Relaxed structures from a DFT study of Cl substituting for Ni at the coincidence interface of Pnma NiSi(010) with Ta-terminated WC-type TaN(0001)

They can include metastable forms and reference structures, such as a clean host or a free molecule. Learned potentials proposed many of the starting structures, and made any amorphous part.

A slab (ClN57Ni71Si72Ta76), relaxed in r2SCAN with the first 58 atoms held:
277
Lattice="5.1101 5.5699 0 -15.3303 11.1397 0 0 0 34.4" pbc="T T F"
N -0.074 0.085 13.691
N -1.903 2.437 13.698
N 1.021 2.714 13.693
N -3.801 4.75 13.738
N -0.84 5.051 13.725
N 2.139 5.364 13.677
N 0.242 7.666 13.691
N -10.554 9.184 13.733
N -7.588 9.476 13.725
N -4.634 9.766 13.745
N -12.416 11.509 13.699
N -9.488 11.824 13.68
N -6.497 12.125 13.7
N -11.359 14.149 13.678
N -8.415 14.457 13.674
N -8.675 6.841 13.757
N -5.695 7.109 13.754
N -2.747 7.384 13.77
N -1.7 10.045 13.775
Ta 0.819 4.392 15.137
Ta 1.862 7.042 15.098
Ta -7.904 11.197 15.1
Ta -12.706 13.131 15.128
Ta -9.766 13.466 15.105
Ta -6.839 13.784 15.136
Ta -0.34 1.745 15.156
Ta -2.147 4.115 15.248
Ta 3.726 4.629 15.182
Ta -7.13 6.185 15.24
Ta -4.139 6.348 15.224
Ta -1.116 6.737 15.195
Ta -8.928 8.512 15.241
Ta -5.986 8.781 15.188
Ta -3.072 9.076 15.245
Ta -0.087 9.301 15.15
Ta -13.846 10.562 15.159
Ta -10.824 10.837 15.226
Ta -4.951 11.445 15.183
Si 2.403 5.701 17.246
Ni -6.505 12.171 17.19
Ni 1.123 1.718 17.268
Si -0.159 3.743 17.339
Ni 0.737 7.537 17.307
Si -10.601 8.76 17.346
Si -7.922 10.109 17.319
Si -12.514 11.301 17.301
Si -9.82 14.911 17.269
Ni -1.857 2.303 17.388
Si -2.525 5.937 17.367
Si -5.017 9.732 17.426
Si -2.6 10.581 17.409
Ni -8.991 12.522 17.361
Ni -11.563 13.456 17.361
Si -5.064 4.278 17.529
Ni -9.11 6.964 17.486
Ni -4.237 7.472 17.526
Ni -6.747 7.99 17.485
Ni -1.676 8.162 17.463
Ta -0.317 1.745 6.504
Ta -5.16 3.797 6.535
Ta -2.203 4.093 6.522
Ta 0.757 4.385 6.508
Ta 3.72 4.674 6.5
Ta -7.036 6.136 6.544
Ta -4.082 6.434 6.542
Ta -1.127 6.73 6.529
Ta 1.832 7.024 6.513
Ta -8.913 8.476 6.529
Ta -5.958 8.771 6.54
Ta -3.004 9.069 6.544
Ta -13.758 10.533 6.501
Ta -10.796 10.822 6.509
Ta -7.837 11.113 6.519
Ta -4.88 11.408 6.535
Ta -12.685 13.173 6.5
Ta -9.722 13.462 6.502
Ta -6.761 13.753 6.514
N -0.048 0.083 7.969
N -1.935 2.432 7.981
N 1.026 2.723 7.971
N -3.819 4.775 8.005
N -0.861 5.069 7.99
N 2.1 5.362 7.974
N -8.652 6.82 8.007
N -5.698 7.114 8.014
N -2.743 7.412 8.011
N 0.214 7.707 7.996
N -10.532 9.165 7.986
N -7.575 9.456 7.999
N -4.619 9.752 8.011
N -1.666 10.049 8.014
N -12.418 11.513 7.971
N -9.458 11.803 7.977
N -6.498 12.096 7.99
N -11.344 14.153 7.967
N -8.382 14.444 7.972
Ta -0.329 1.746 9.38
Ta -5.173 3.797 9.415
Ta -2.214 4.091 9.402
Ta 0.746 4.385 9.385
Ta 3.705 4.677 9.376
Ta -7.054 6.139 9.427
Ta -4.097 6.434 9.424
Ta -1.139 6.729 9.409
Ta 1.821 7.023 9.388
Ta -8.934 8.484 9.41
Ta -5.976 8.777 9.421
Ta -3.021 9.071 9.427
Ta -13.776 10.539 9.378
Ta -10.817 10.83 9.388
Ta -7.858 11.123 9.395
Ta -4.899 11.416 9.414
Ta -12.701 13.177 9.376
Ta -9.742 13.469 9.376
Ta -6.782 13.762 9.39
N -0.055 0.083 10.825
N -1.933 2.433 10.835
N 1.021 2.723 10.825
N 2.1 5.359 10.825
N -10.544 9.173 10.845
N -12.426 11.514 10.828
N -9.472 11.806 10.831
N -6.507 12.104 10.843
N -11.352 14.155 10.82
N -8.392 14.45 10.824
N -3.821 4.771 10.867
N -0.863 5.066 10.851
N -8.66 6.827 10.871
N -5.705 7.114 10.878
N -2.748 7.409 10.877
N 0.211 7.704 10.851
N -7.586 9.46 10.856
N -4.627 9.754 10.873
N -1.673 10.048 10.881
Ta -0.326 1.747 12.269
Ta -5.168 3.787 12.303
Ta -2.205 4.087 12.304
Ta 0.755 4.381 12.273
Ta 3.706 4.676 12.267
Ta -7.055 6.138 12.331
Ta -4.093 6.426 12.326
Ta -1.135 6.72 12.303
Ta 1.833 7.02 12.264
Ta -8.935 8.492 12.311
Ta -5.978 8.777 12.313
Ta -3.019 9.065 12.332
Ta -13.778 10.54 12.27
Ta -10.822 10.831 12.289
Ta -7.861 11.127 12.272
Ta -4.901 11.421 12.305
Ta -12.703 13.177 12.261
Ta -9.748 13.473 12.254
Ta -6.784 13.772 12.279
Si -0.546 1.054 18.803
Ni 3.729 4.474 18.801
Si 2.019 2.977 18.875
Ni -14.128 10.658 18.907
Si -7.915 13.855 18.855
Si -3.301 3.028 19.013
Ni -1.588 4.534 19.007
Ni 0.965 5.112 18.954
Si -0.669 6.735 18.993
Ni -11.552 10.015 19.03
Si -10.635 12.146 18.973
Ni -4.057 5.28 19.215
Si -5.768 6.776 19.164
Si -8.231 8.351 19.189
Si -3.162 8.529 19.224
Ni -6.533 10 19.187
Si -5.618 12.187 19.239
Ni -1.456 10.082 19.284
Ni -8.998 10.611 19.264
Ni -3.974 10.687 19.325
Ni 1.031 1.659 20.542
Ni -1.578 2.326 20.518
Si 2.676 5.702 20.506
Ni -11.7 13.51 20.529
Si -10.004 15.002 20.543
Si 0.104 3.828 20.598
Si -12.578 11.32 20.604
Ni 0.98 7.247 20.681
Ni -9.124 12.822 20.671
Si -4.969 3.886 20.848
Si -2.411 5.78 20.778
Ni -1.548 7.943 20.824
Si -10.06 9.374 20.775
Si -7.451 11.27 20.85
Ni -6.624 13.469 20.818
Si -7.485 5.745 20.937
Ni -9.189 7.216 20.927
Ni -4.112 7.264 20.904
Si -4.989 9.438 20.923
Ni -6.648 7.918 20.953
Si -0.59 1.07 22.188
Si 1.997 2.927 22.197
Ni 3.669 4.455 22.185
Ni -14.214 10.732 22.245
Si -3.115 2.923 22.322
Ni -1.437 4.443 22.331
Ni 1.105 5.111 22.255
Ni -11.674 10.063 22.35
Si -10.796 12.264 22.27
Si -8.259 14.137 22.336
Si -0.568 6.64 22.414
Ni -9.125 10.724 22.379
Ni -3.986 5.128 22.498
Si -5.694 12.206 22.531
Si -5.673 6.639 22.6
Si -8.239 8.53 22.565
Si -3.115 8.512 22.554
Ni -6.549 10.027 22.608
Ni -1.432 10.018 22.571
Ni -3.999 10.69 22.592
Ni 1.025 1.679 23.889
Ni -1.501 2.311 23.894
Si 0.182 3.83 23.941
Si 2.705 5.634 23.914
Ni -11.785 13.533 23.913
Si -10.103 15.071 23.925
Ni 1.07 7.188 23.995
Si -12.592 11.349 23.981
Ni -9.237 12.891 23.975
Si -2.345 5.715 24.09
Si -10.14 9.482 24.055
Si -7.595 11.366 24.135
Ni -6.696 13.549 24.09
Si -4.895 3.83 24.177
Ni -9.22 7.238 24.188
Ni -4.03 7.228 24.225
Ni -1.47 7.898 24.166
Si -7.516 5.692 24.275
Ni -6.637 7.884 24.28
Si -4.947 9.421 24.285
Si -0.646 0.997 25.489
Ni -14.198 10.768 25.539
Si -2.932 2.84 25.605
Ni -1.317 4.447 25.622
Ni 3.617 4.398 25.597
Ni 1.16 5.008 25.606
Ni -9.208 10.761 25.661
Si -10.736 12.468 25.654
Si -8.312 14.212 25.669
Si 1.92 2.762 25.76
Si -0.408 6.586 25.791
Si -8.368 8.654 25.765
Ni -6.645 10.078 25.754
Ni -11.712 10.193 25.773
Si -5.778 12.247 25.765
Ni -3.889 5.026 25.852
Si -5.631 6.517 25.874
Si -3.058 8.569 25.876
Ni -1.351 9.998 25.949
Ni -4.021 10.723 25.964
Ni -6.753 7.932 27.136
Ni 1.433 7.027 27.23
Ni 0.7 1.367 27.285
Ni -4.055 7.209 27.265
Ni -9.312 7.366 27.287
Ni -1.426 7.836 27.281
Si -12.578 11.643 27.335
Ni -6.857 13.526 27.297
Ni -11.626 13.786 27.336
Si -4.719 3.527 27.427
Si 0.05 3.627 27.413
Si -2.275 5.797 27.427
Si -5.009 9.242 27.435
Si -7.569 5.874 27.55
Si -10.182 9.422 27.462
Si -10.334 15.848 27.503
Si 2.307 4.79 27.625
Si -8.014 11.461 27.563
Ni -2.407 3.595 27.703
Ni -10.31 11.642 27.746
Ni -5.858 11.23 27.813
Si -1.501 1.479 27.855
Si -9.248 13.679 27.856
Cl -2.221 10.704 29.488

A slab (ClN57Ni71Si72Ta76), relaxed in r2SCAN with the first 58 atoms held:
277
Lattice="5.1101 5.5699 0 -15.3303 11.1397 0 0 0 34.4" pbc="T T F"
N -0.074 0.085 13.691
N -1.903 2.437 13.698
N 1.021 2.714 13.693
N -3.801 4.75 13.738
N -0.84 5.051 13.725
N 2.139 5.364 13.677
N 0.242 7.666 13.691
N -10.554 9.184 13.733
N -7.588 9.476 13.725
N -4.634 9.766 13.745
N -12.416 11.509 13.699
N -9.488 11.824 13.68
N -6.497 12.125 13.7
N -11.359 14.149 13.678
N -8.415 14.457 13.674
N -8.675 6.841 13.757
N -5.695 7.109 13.754
N -2.747 7.384 13.77
N -1.7 10.045 13.775
Ta 0.819 4.392 15.137
Ta 1.862 7.042 15.098
Ta -7.904 11.197 15.1
Ta -12.706 13.131 15.128
Ta -9.766 13.466 15.105
Ta -6.839 13.784 15.136
Ta -0.34 1.745 15.156
Ta -2.147 4.115 15.248
Ta 3.726 4.629 15.182
Ta -7.13 6.185 15.24
Ta -4.139 6.348 15.224
Ta -1.116 6.737 15.195
Ta -8.928 8.512 15.241
Ta -5.986 8.781 15.188
Ta -3.072 9.076 15.245
Ta -0.087 9.301 15.15
Ta -13.846 10.562 15.159
Ta -10.824 10.837 15.226
Ta -4.951 11.445 15.183
Si 2.403 5.701 17.246
Ni -6.505 12.171 17.19
Ni 1.123 1.718 17.268
Si -0.159 3.743 17.339
Ni 0.737 7.537 17.307
Si -10.601 8.76 17.346
Si -7.922 10.109 17.319
Si -12.514 11.301 17.301
Si -9.82 14.911 17.269
Ni -1.857 2.303 17.388
Si -2.525 5.937 17.367
Si -5.017 9.732 17.426
Si -2.6 10.581 17.409
Ni -8.991 12.522 17.361
Ni -11.563 13.456 17.361
Si -5.064 4.278 17.529
Ni -9.11 6.964 17.486
Ni -4.237 7.472 17.526
Ni -6.747 7.99 17.485
Ni -1.676 8.162 17.463
Ta -0.317 1.745 6.503
Ta -5.16 3.797 6.535
Ta -2.203 4.093 6.522
Ta 0.757 4.385 6.508
Ta 3.72 4.674 6.5
Ta -7.036 6.136 6.544
Ta -4.082 6.434 6.541
Ta -1.127 6.73 6.529
Ta 1.832 7.024 6.512
Ta -8.913 8.476 6.529
Ta -5.958 8.771 6.539
Ta -3.004 9.069 6.544
Ta -13.758 10.533 6.501
Ta -10.796 10.822 6.509
Ta -7.837 11.113 6.519
Ta -4.88 11.408 6.534
Ta -12.685 13.173 6.499
Ta -9.722 13.462 6.502
Ta -6.761 13.753 6.513
N -0.049 0.083 7.968
N -1.935 2.432 7.981
N 1.026 2.723 7.971
N -3.819 4.775 8.004
N -0.861 5.069 7.99
N 2.1 5.362 7.974
N -8.652 6.82 8.006
N -5.698 7.114 8.014
N -2.743 7.412 8.011
N 0.214 7.707 7.996
N -10.532 9.165 7.985
N -7.575 9.456 7.998
N -4.62 9.752 8.01
N -1.666 10.049 8.014
N -12.418 11.513 7.97
N -9.458 11.803 7.977
N -6.498 12.096 7.99
N -11.344 14.153 7.966
N -8.382 14.444 7.972
Ta -0.329 1.746 9.38
Ta -5.173 3.797 9.414
Ta -2.214 4.091 9.402
Ta 0.745 4.385 9.384
Ta 3.705 4.677 9.375
Ta -7.054 6.139 9.427
Ta -4.097 6.434 9.424
Ta -1.139 6.729 9.409
Ta 1.821 7.023 9.387
Ta -8.934 8.484 9.41
Ta -5.976 8.777 9.42
Ta -3.021 9.071 9.427
Ta -13.776 10.539 9.377
Ta -10.817 10.83 9.387
Ta -7.858 11.123 9.395
Ta -4.899 11.416 9.414
Ta -12.701 13.177 9.375
Ta -9.742 13.469 9.376
Ta -6.782 13.762 9.39
N -0.055 0.083 10.824
N -1.933 2.433 10.835
N 1.021 2.723 10.824
N 2.099 5.359 10.825
N -10.544 9.173 10.845
N -12.426 11.514 10.828
N -9.472 11.806 10.83
N -6.507 12.104 10.843
N -11.352 14.155 10.82
N -8.393 14.45 10.824
N -3.821 4.771 10.866
N -0.863 5.066 10.85
N -8.66 6.827 10.87
N -5.705 7.114 10.878
N -2.748 7.409 10.876
N 0.211 7.704 10.85
N -7.586 9.46 10.856
N -4.627 9.754 10.872
N -1.673 10.048 10.881
Ta -0.326 1.747 12.268
Ta -5.168 3.787 12.303
Ta -2.205 4.087 12.304
Ta 0.754 4.381 12.273
Ta 3.706 4.676 12.266
Ta -7.055 6.138 12.331
Ta -4.094 6.426 12.326
Ta -1.135 6.72 12.303
Ta 1.833 7.02 12.264
Ta -8.935 8.492 12.311
Ta -5.978 8.777 12.313
Ta -3.019 9.066 12.332
Ta -13.778 10.54 12.269
Ta -10.822 10.831 12.288
Ta -7.861 11.127 12.272
Ta -4.901 11.421 12.305
Ta -12.703 13.176 12.261
Ta -9.748 13.473 12.253
Ta -6.784 13.772 12.279
Si -0.541 1.048 18.798
Ni 3.735 4.47 18.799
Si 2.025 2.975 18.873
Ni -14.121 10.653 18.908
Si -7.905 13.846 18.858
Si -3.302 3.035 19.006
Ni -1.589 4.534 19.002
Ni 0.966 5.109 18.95
Si -0.67 6.731 18.988
Ni -11.547 10.012 19.031
Si -10.628 12.143 18.974
Ni -4.062 5.286 19.211
Si -5.774 6.784 19.169
Si -8.235 8.347 19.195
Si -3.167 8.536 19.221
Ni -6.534 10.002 19.185
Si -5.62 12.191 19.244
Ni -1.462 10.089 19.29
Ni -8.996 10.607 19.266
Ni -3.978 10.692 19.323
Ni 1.04 1.651 20.536
Ni -1.578 2.324 20.504
Si 2.68 5.702 20.495
Ni -11.691 13.502 20.527
Si -9.995 14.994 20.541
Si 0.106 3.821 20.587
Si -12.566 11.308 20.613
Ni 0.979 7.246 20.664
Ni -9.117 12.817 20.686
Si -4.969 3.884 20.838
Si -2.413 5.784 20.768
Ni -1.551 7.946 20.817
Si -10.059 9.382 20.788
Ni -6.619 13.467 20.829
Si -7.5 5.751 20.947
Ni -9.197 7.22 20.948
Ni -4.117 7.271 20.898
Si -4.993 9.453 20.931
Si -7.45 11.267 20.856
Ni -6.655 7.926 20.958
Si -0.588 1.067 22.173
Si 2 2.928 22.184
Ni 3.672 4.453 22.172
Ni 1.107 5.112 22.236
Ni -14.209 10.729 22.238
Si -3.119 2.926 22.303
Ni -1.437 4.44 22.313
Si -10.784 12.258 22.275
Si -0.565 6.63 22.39
Ni -11.659 10.056 22.378
Ni -9.119 10.712 22.411
Si -8.239 14.129 22.355
Ni -3.988 5.13 22.479
Si -3.12 8.527 22.538
Si -5.681 6.642 22.595
Si -8.24 8.521 22.591
Ni -6.558 10.028 22.607
Ni -1.429 10.025 22.569
Ni -4.006 10.7 22.624
Si -5.705 12.214 22.566
Ni 1.021 1.689 23.868
Ni -1.506 2.317 23.869
Si 0.18 3.831 23.92
Si 2.701 5.64 23.892
Ni -11.782 13.541 23.901
Si -10.109 15.072 23.907
Ni 1.07 7.193 23.979
Si -12.594 11.371 23.966
Ni -9.223 12.877 23.984
Si -2.348 5.706 24.072
Ni -1.458 7.894 24.127
Si -10.119 9.478 24.113
Si -4.876 3.837 24.172
Ni -4.032 7.219 24.188
Ni -9.223 7.251 24.225
Si -7.581 11.337 24.171
Ni -6.684 13.535 24.162
Si -7.503 5.702 24.298
Ni -6.639 7.889 24.295
Si -4.983 9.421 24.288
Si -0.664 1.017 25.47
Ni -14.22 10.799 25.502
Si -2.927 2.82 25.603
Ni -1.324 4.436 25.605
Ni 3.608 4.413 25.573
Ni 1.154 5.001 25.584
Si -10.732 12.471 25.645
Si -8.365 14.26 25.632
Si 1.92 2.762 25.749
Ni -9.182 10.735 25.749
Si -0.412 6.581 25.754
Si -8.336 8.634 25.831
Si -3.016 8.55 25.769
Ni -11.73 10.224 25.756
Ni -3.865 5.02 25.881
Si -5.568 6.53 25.899
Ni -1.279 9.966 25.906
Ni -6.646 10.129 25.91
Ni -4.082 10.766 25.886
Si -5.84 12.244 25.901
Ni 1.401 7.02 27.219
Ni -6.682 7.948 27.163
Ni -6.956 13.646 27.243
Ni 0.678 1.365 27.274
Ni -3.951 7.259 27.29
Ni -9.344 7.36 27.295
Ni -1.374 7.791 27.333
Si -12.587 11.683 27.316
Ni -11.62 13.828 27.332
Si 0.038 3.622 27.395
Si -2.234 5.768 27.428
Si -7.539 5.97 27.432
Si -4.715 3.531 27.481
Si -5.059 9.349 27.464
Si -10.245 9.431 27.457
Si -10.335 15.861 27.466
Si 2.295 4.775 27.609
Si -7.887 11.56 27.573
Ni -2.407 3.577 27.706
Ni -10.332 11.677 27.718
Si -1.529 1.452 27.839
Ni -2.944 9.503 27.846
Si -9.258 13.687 27.859
Cl -7.35 10.845 29.474
